Relaxed structures from a DFT study of the ligand transfer O* + CF4 → O-CF3* + F*, which hands F to a top Al atom (originally bonded to 3 O) on bare α-Al2O3(0001)

They can include metastable forms and reference structures, such as a clean host or a free molecule. Learned potentials proposed many of the starting structures, and made any amorphous part.

A slab (Al56CF4O84), relaxed in r2SCAN+rVV10 with the first 35 atoms held:
145
Lattice="12.5758 0 0 -6.2879 10.891 0 0 0 25" pbc="T T F"
Al 0.001 0 6
Al 8.085 1.556 6
Al 3.594 3.112 6
Al -0.897 4.668 6
Al 7.187 6.224 6
Al 2.696 7.78 6
Al -1.796 9.335 6
O 11.002 0.59 6.137
O 1.299 1.069 6.137
O 3.871 1.453 6.137
O 6.511 2.146 6.137
O 9.383 2.625 6.137
O -0.621 3.009 6.137
O 2.019 3.702 6.137
O 4.892 4.181 6.137
O 7.464 4.565 6.137
O -2.472 5.258 6.137
O 0.401 5.737 6.137
O 2.972 6.121 6.137
O 5.612 6.814 6.137
O -4.091 7.293 6.137
O -1.519 7.677 6.137
O 1.121 8.369 6.137
O 3.994 8.848 6.137
O 6.565 9.233 6.137
O -3.37 9.925 6.137
O -0.498 10.404 6.137
O 2.074 10.789 6.137
Al 5.391 1.038 7.002
Al 0.899 2.594 7.002
Al 8.984 4.149 7.002
Al 4.492 5.705 7.002
Al 0.001 7.261 7.002
Al -4.491 8.817 7.002
Al 3.594 10.373 7.002
Al 2.696 0.519 7.284
Al 10.78 2.076 7.284
Al 6.29 3.63 7.284
Al 1.797 5.187 7.284
Al -2.694 6.741 7.284
Al 5.39 8.298 7.284
Al 0.899 9.854 7.284
O 4.277 0.062 8.282
O 6.792 0.561 8.282
O 9.595 0.93 8.279
O -0.214 1.618 8.282
O 2.301 2.117 8.282
O 5.102 2.49 8.282
O 7.869 3.174 8.279
O 10.385 3.672 8.279
O 0.611 4.046 8.282
O 3.378 4.729 8.282
O 5.89 5.23 8.278
O 8.696 5.603 8.28
O -1.11 6.288 8.279
O 1.403 6.785 8.282
O 4.204 7.158 8.282
O 6.971 7.841 8.282
O -3.088 8.341 8.282
O -0.287 8.714 8.282
O 2.48 9.396 8.281
O 4.997 9.895 8.282
O -4.779 10.269 8.282
Al 0.001 0.001 9.177
Al 8.089 1.558 9.175
Al 3.593 3.112 9.177
Al -0.901 4.67 9.174
Al 7.186 6.219 9.173
Al 2.696 7.78 9.177
Al -1.794 9.336 9.177
Al 5.393 1.039 9.582
Al 0.897 2.595 9.582
Al 8.984 4.149 9.597
Al 4.492 5.705 9.58
Al 0.002 7.261 9.581
Al -4.491 8.815 9.579
Al 3.594 10.373 9.582
O 8.375 0.101 10.48
O 11.174 0.475 10.481
O 1.114 0.978 10.479
O 3.884 1.66 10.48
O 6.684 2.033 10.479
O 9.199 2.521 10.465
O -0.609 3.216 10.478
O 2.191 3.588 10.479
O 4.708 4.091 10.483
O 7.464 4.777 10.463
O -2.288 5.15 10.464
O 0.217 5.647 10.482
O 2.985 6.327 10.48
O 5.781 6.699 10.482
O 8.3 7.202 10.478
O -1.505 7.881 10.482
O 1.293 8.255 10.48
O 3.809 8.756 10.48
O 6.58 9.437 10.482
O -3.199 9.809 10.482
O -0.683 10.312 10.48
Al 2.696 0.52 11.477
Al 10.772 2.083 11.475
Al 6.301 3.633 11.476
Al 1.794 5.186 11.477
Al -2.696 6.73 11.472
Al 5.391 8.296 11.478
Al 0.901 9.857 11.477
Al -0.002 0.004 11.759
Al 8.09 1.566 11.755
Al 3.597 3.113 11.759
Al -0.909 4.665 11.755
Al 7.194 6.214 11.752
Al 2.696 7.78 11.759
Al -1.796 9.332 11.76
O 6.969 0.452 12.621
O 9.605 1.144 12.627
O -0.403 1.528 12.623
O 2.475 2.005 12.623
O 5.118 2.699 12.624
O 7.697 3.09 12.616
O -2.031 3.562 12.614
O 0.616 4.253 12.622
O 3.193 4.635 12.623
O 6.074 5.115 12.633
O 8.711 5.791 12.603
O -1.302 6.187 12.632
O 1.577 6.67 12.623
O 4.216 7.364 12.623
O 6.79 7.74 12.623
O -2.916 8.22 12.624
O -0.275 8.92 12.623
O 2.296 9.304 12.624
O 5.17 9.782 12.623
O -4.768 10.478 12.621
O -2.195 10.859 12.623
Al 5.392 1.038 12.744
Al 0.898 2.595 12.746
Al 4.494 5.704 12.731
Al 0 7.259 12.734
Al -4.491 8.817 12.722
Al 3.594 10.374 12.743
Al 8.985 4.149 12.921
F 9.011 4.197 14.998
F 8.528 6.291 15.432
C 8.748 5.135 15.985
F 7.698 4.712 16.643
F -2.773 5.17 16.761

A slab (Al56CF4O84), relaxed in r2SCAN+rVV10 with the first 35 atoms held:
145
Lattice="12.5758 0 0 -6.2879 10.891 0 0 0 25" pbc="T T F"
Al 0.001 0 6
Al 8.085 1.556 6
Al 3.594 3.112 6
Al -0.897 4.668 6
Al 7.187 6.224 6
Al 2.696 7.78 6
Al -1.796 9.335 6
O 11.002 0.59 6.137
O 1.299 1.069 6.137
O 3.871 1.453 6.137
O 6.511 2.146 6.137
O 9.383 2.625 6.137
O -0.621 3.009 6.137
O 2.019 3.702 6.137
O 4.892 4.181 6.137
O 7.464 4.565 6.137
O -2.472 5.258 6.137
O 0.401 5.737 6.137
O 2.972 6.121 6.137
O 5.612 6.814 6.137
O -4.091 7.293 6.137
O -1.519 7.677 6.137
O 1.121 8.369 6.137
O 3.994 8.848 6.137
O 6.565 9.233 6.137
O -3.37 9.925 6.137
O -0.498 10.404 6.137
O 2.074 10.789 6.137
Al 5.391 1.038 7.002
Al 0.899 2.594 7.002
Al 8.984 4.149 7.002
Al 4.492 5.705 7.002
Al 0.001 7.261 7.002
Al -4.491 8.817 7.002
Al 3.594 10.373 7.002
Al 2.693 0.526 7.28
Al 10.776 2.07 7.286
Al 6.292 3.63 7.288
Al 1.804 5.181 7.283
Al -2.703 6.74 7.281
Al 5.392 8.297 7.285
Al 0.906 9.861 7.285
O 4.271 0.079 8.268
O 6.791 0.555 8.274
O 9.593 0.918 8.271
O -0.211 1.626 8.282
O 2.297 2.128 8.281
O 5.102 2.491 8.278
O 7.871 3.171 8.273
O 10.379 3.669 8.277
O 0.608 4.073 8.304
O 3.378 4.73 8.277
O 5.89 5.229 8.271
O 8.708 5.603 8.281
O -1.101 6.277 8.288
O 1.398 6.782 8.295
O 4.211 7.155 8.274
O 6.981 7.843 8.272
O -3.06 8.339 8.297
O -0.304 8.704 8.292
O 2.467 9.374 8.297
O 4.994 9.892 8.282
O -4.772 10.269 8.282
Al -0.004 0.005 9.178
Al 8.09 1.553 9.178
Al 3.6 3.119 9.181
Al -0.934 4.64 9.168
Al 7.183 6.216 9.173
Al 2.728 7.757 9.194
Al -1.8 9.398 9.168
Al -0.003 7.253 9.487
Al 5.4 1.055 9.594
Al 0.914 2.598 9.599
Al 8.971 4.138 9.633
Al 4.51 5.694 9.598
Al -4.493 8.822 9.581
Al 3.592 10.37 9.599
O 9.212 2.499 10.437
O 7.453 4.786 10.438
O 8.297 7.199 10.44
O 8.367 0.095 10.474
O 11.183 0.479 10.477
O 1.126 0.97 10.475
O 3.876 1.657 10.473
O 6.692 2.031 10.461
O -0.603 3.242 10.462
O 2.201 3.604 10.485
O 4.716 4.075 10.479
O -2.249 5.172 10.478
O 3.001 6.325 10.468
O 5.797 6.701 10.474
O 1.221 8.21 10.54
O 3.802 8.736 10.48
O 6.58 9.439 10.47
O -3.165 9.786 10.472
O -0.692 10.301 10.45
O 0.194 5.762 10.645
O -1.415 7.763 10.615
Al -2.802 6.721 11.412
Al 2.709 0.518 11.479
Al 10.752 2.089 11.501
Al 6.328 3.623 11.489
Al 1.848 5.18 11.542
Al 5.423 8.281 11.477
Al 0.911 9.898 11.513
Al 0.007 0 11.753
Al 8.102 1.594 11.764
Al 3.616 3.103 11.76
Al -0.912 4.585 11.774
Al 7.213 6.173 11.774
Al 2.756 7.771 11.807
Al -1.775 9.343 11.793
Al 0.103 7.31 12.042
O 6.977 0.472 12.627
O 9.611 1.134 12.624
O -0.391 1.526 12.619
O 2.484 1.997 12.627
O 5.126 2.687 12.625
O 7.72 3.115 12.56
O 10.499 3.573 12.59
O 0.633 4.22 12.614
O 6.081 5.102 12.636
O 8.762 5.738 12.551
O 1.609 6.671 12.595
O 4.266 7.347 12.645
O 6.823 7.726 12.612
O -2.913 8.197 12.585
O -0.245 8.916 12.575
O 2.33 9.314 12.612
O 5.185 9.774 12.62
O -4.751 10.457 12.613
O -2.18 10.866 12.634
O 3.229 4.619 12.652
Al 5.407 1.042 12.847
Al 0.912 2.573 12.839
Al 4.52 5.69 12.849
Al -4.474 8.802 12.82
Al 3.618 10.379 12.82
O -1.148 6.205 12.872
Al 8.956 4.122 13.262
C -1.173 6.229 14.26
F -2.337 6.644 14.728
F -0.231 7.061 14.711
F -0.93 5.023 14.759
F 8.916 4.128 14.922

A slab (Al56CF4O84), relaxed in r2SCAN+rVV10 with the first 35 atoms held:
145
Lattice="12.5758 0 0 -6.2879 10.891 0 0 0 25" pbc="T T F"
Al 0.001 0 6
Al 8.085 1.556 6
Al 3.594 3.112 6
Al -0.897 4.668 6
Al 7.187 6.224 6
Al 2.696 7.78 6
Al -1.796 9.335 6
O 11.002 0.59 6.137
O 1.299 1.069 6.137
O 3.871 1.453 6.137
O 6.511 2.146 6.137
O 9.383 2.625 6.137
O -0.621 3.009 6.137
O 2.019 3.702 6.137
O 4.892 4.181 6.137
O 7.464 4.565 6.137
O -2.472 5.258 6.137
O 0.401 5.737 6.137
O 2.972 6.121 6.137
O 5.612 6.814 6.137
O -4.091 7.293 6.137
O -1.519 7.677 6.137
O 1.121 8.369 6.137
O 3.994 8.848 6.137
O 6.565 9.233 6.137
O -3.37 9.925 6.137
O -0.498 10.404 6.137
O 2.074 10.789 6.137
Al 5.391 1.038 7.002
Al 0.899 2.594 7.002
Al 8.984 4.149 7.002
Al 4.492 5.705 7.002
Al 0.001 7.261 7.002
Al -4.491 8.817 7.002
Al 3.594 10.373 7.002
Al 2.693 0.526 7.28
Al 10.776 2.07 7.286
Al 6.292 3.63 7.288
Al 1.804 5.181 7.283
Al -2.703 6.741 7.281
Al 5.392 8.297 7.285
Al 0.906 9.861 7.285
O 4.27 0.079 8.267
O 6.791 0.555 8.274
O 9.593 0.918 8.271
O -0.211 1.626 8.282
O 2.297 2.128 8.281
O 5.102 2.49 8.279
O 7.871 3.171 8.274
O 10.379 3.669 8.277
O 0.607 4.073 8.304
O 3.378 4.73 8.277
O 5.89 5.229 8.271
O 8.708 5.603 8.281
O -1.102 6.277 8.288
O 1.398 6.782 8.295
O 4.21 7.155 8.274
O 6.981 7.843 8.272
O -3.06 8.339 8.297
O -0.304 8.704 8.292
O 2.467 9.374 8.296
O 4.994 9.892 8.282
O -4.772 10.269 8.282
Al -0.003 0.005 9.179
Al 8.09 1.552 9.178
Al 3.599 3.119 9.181
Al -0.934 4.64 9.168
Al 7.183 6.216 9.172
Al 2.727 7.757 9.195
Al -1.801 9.398 9.168
Al -0.003 7.254 9.487
Al 5.4 1.055 9.594
Al 0.913 2.598 9.599
Al 8.97 4.137 9.633
Al 4.51 5.694 9.598
Al -4.494 8.822 9.581
Al 3.593 10.37 9.599
O 9.213 2.499 10.437
O 7.453 4.786 10.438
O 8.297 7.199 10.44
O 8.367 0.094 10.473
O 11.184 0.479 10.477
O 1.126 0.97 10.475
O 3.876 1.657 10.473
O 6.692 2.03 10.462
O -0.603 3.242 10.463
O 2.201 3.604 10.485
O 4.716 4.075 10.479
O -2.249 5.172 10.478
O 3.001 6.325 10.469
O 5.797 6.701 10.474
O 1.222 8.21 10.539
O 3.802 8.736 10.48
O 6.58 9.439 10.47
O -3.165 9.786 10.471
O -0.692 10.301 10.45
O 0.194 5.762 10.646
O -1.415 7.763 10.615
Al -2.802 6.721 11.412
Al 2.709 0.517 11.48
Al 10.752 2.089 11.501
Al 6.328 3.623 11.489
Al 1.848 5.18 11.542
Al 5.423 8.281 11.477
Al 0.91 9.898 11.513
Al 0.007 0 11.753
Al 8.102 1.594 11.764
Al 3.616 3.103 11.76
Al -0.912 4.585 11.774
Al 7.213 6.173 11.773
Al 2.756 7.771 11.808
Al -1.775 9.342 11.793
Al 0.103 7.309 12.042
O 6.977 0.472 12.627
O 9.612 1.133 12.624
O -0.391 1.526 12.618
O 2.484 1.997 12.627
O 5.126 2.687 12.626
O 7.72 3.114 12.56
O 10.499 3.573 12.59
O 0.632 4.22 12.615
O 6.081 5.102 12.636
O 8.762 5.738 12.551
O 1.609 6.671 12.595
O 4.266 7.347 12.645
O 6.823 7.726 12.612
O -2.913 8.197 12.585
O -0.245 8.915 12.575
O 2.33 9.314 12.612
O 5.185 9.774 12.62
O -4.751 10.457 12.613
O -2.18 10.866 12.634
O 3.229 4.619 12.653
Al 5.407 1.042 12.846
Al 0.913 2.573 12.838
Al 4.52 5.69 12.848
Al -4.475 8.802 12.821
Al 3.618 10.379 12.82
O -1.149 6.205 12.871
Al 8.956 4.122 13.262
C -1.175 6.228 14.26
F -2.338 6.647 14.727
F -0.23 7.055 14.712
F -0.938 5.021 14.757
F 8.914 4.128 14.922

A slab (Al56CF4O84), relaxed in r2SCAN+rVV10 with the first 35 atoms held:
145
Lattice="12.5758 0 0 -6.2879 10.891 0 0 0 25" pbc="T T F"
Al 0.001 0 6
Al 8.085 1.556 6
Al 3.594 3.112 6
Al -0.897 4.668 6
Al 7.187 6.224 6
Al 2.696 7.78 6
Al -1.796 9.335 6
O 11.002 0.59 6.137
O 1.299 1.069 6.137
O 3.871 1.453 6.137
O 6.511 2.146 6.137
O 9.383 2.625 6.137
O -0.621 3.009 6.137
O 2.019 3.702 6.137
O 4.892 4.181 6.137
O 7.464 4.565 6.137
O -2.472 5.258 6.137
O 0.401 5.737 6.137
O 2.972 6.121 6.137
O 5.612 6.814 6.137
O -4.091 7.293 6.137
O -1.519 7.677 6.137
O 1.121 8.369 6.137
O 3.994 8.848 6.137
O 6.565 9.233 6.137
O -3.37 9.925 6.137
O -0.498 10.404 6.137
O 2.074 10.789 6.137
Al 5.391 1.038 7.002
Al 0.899 2.594 7.002
Al 8.984 4.149 7.002
Al 4.492 5.705 7.002
Al 0.001 7.261 7.002
Al -4.491 8.817 7.002
Al 3.594 10.373 7.002
Al 2.703 0.518 7.28
Al 10.783 2.084 7.281
Al 6.286 3.637 7.286
Al 1.796 5.186 7.284
Al -2.696 6.74 7.288
Al 5.393 8.289 7.285
Al 0.891 9.852 7.283
O 4.289 0.06 8.281
O 6.818 0.55 8.304
O 9.581 0.928 8.288
O -0.23 1.593 8.297
O 2.298 2.111 8.282
O 5.108 2.483 8.282
O 7.87 3.181 8.277
O 10.381 3.661 8.281
O 0.608 4.037 8.272
O 3.376 4.733 8.282
O 5.881 5.237 8.271
O 8.693 5.602 8.274
O -1.11 6.288 8.271
O 1.397 6.78 8.274
O 4.191 7.18 8.297
O 6.967 7.846 8.274
O -3.088 8.341 8.278
O -0.286 8.714 8.277
O 2.481 9.402 8.295
O 4.996 9.915 8.292
O -4.761 10.266 8.268
Al 8.08 1.602 9.168
Al 3.6 3.114 9.178
Al -0.902 4.675 9.173
Al 7.182 6.222 9.178
Al 2.66 7.763 9.194
Al -1.792 9.327 9.181
Al -6.231 10.864 9.168
Al 3.589 10.38 9.487
Al 5.387 1.023 9.599
Al 0.906 2.593 9.581
Al 8.98 4.166 9.633
Al 4.491 5.708 9.599
Al -0.018 7.251 9.598
Al -4.48 8.8 9.594
O -0.607 3.219 10.44
O 7.44 4.776 10.437
O -2.276 5.156 10.438
O 1.076 0.961 10.472
O 3.871 1.653 10.475
O 6.703 2.014 10.462
O 9.197 2.474 10.478
O 2.191 3.586 10.47
O 4.705 4.079 10.477
O 0.211 5.633 10.474
O 2.971 6.343 10.48
O 5.781 6.711 10.474
O 8.295 7.193 10.461
O -1.523 7.882 10.479
O 1.283 8.242 10.468
O 3.806 8.841 10.54
O 6.573 9.452 10.451
O -3.197 9.819 10.473
O -0.673 10.295 10.485
O 8.487 0.064 10.646
O 11.025 0.457 10.614
Al 10.816 2.179 11.412
Al 2.688 0.509 11.479
Al 6.315 3.648 11.501
Al 1.767 5.167 11.477
Al -2.72 6.713 11.489
Al 5.423 8.266 11.514
Al 0.868 9.814 11.542
Al 8.021 1.61 11.774
Al 3.591 3.107 11.753
Al -0.954 4.671 11.774
Al 7.212 6.19 11.764
Al 2.658 7.731 11.807
Al -1.814 9.321 11.76
Al 6.285 10.87 11.793
Al 3.585 10.259 12.042
O 6.932 0.455 12.614
O -0.426 1.537 12.585
O 2.45 1.999 12.613
O 5.111 2.689 12.619
O 7.727 3.125 12.59
O 10.47 3.546 12.55
O 0.585 4.232 12.612
O 3.178 4.627 12.62
O 6.058 5.113 12.624
O 8.719 5.761 12.561
O -1.316 6.187 12.636
O 1.536 6.635 12.645
O 4.207 7.329 12.612
O 6.803 7.726 12.627
O -2.93 8.222 12.625
O 2.278 9.275 12.595
O 5.15 9.758 12.575
O -4.769 10.459 12.635
O -2.206 10.854 12.627
O -0.308 8.898 12.652
Al 5.366 1.036 12.839
Al 0.878 2.587 12.82
Al 4.486 5.681 12.821
Al -0.026 7.244 12.848
Al -4.495 8.801 12.846
O 9.542 1.004 12.872
Al 8.974 4.186 13.262
C 9.576 1.014 14.26
F 10.518 1.814 14.728
F 3.535 10.673 14.711
F 8.41 1.408 14.759
F 8.999 4.216 14.923
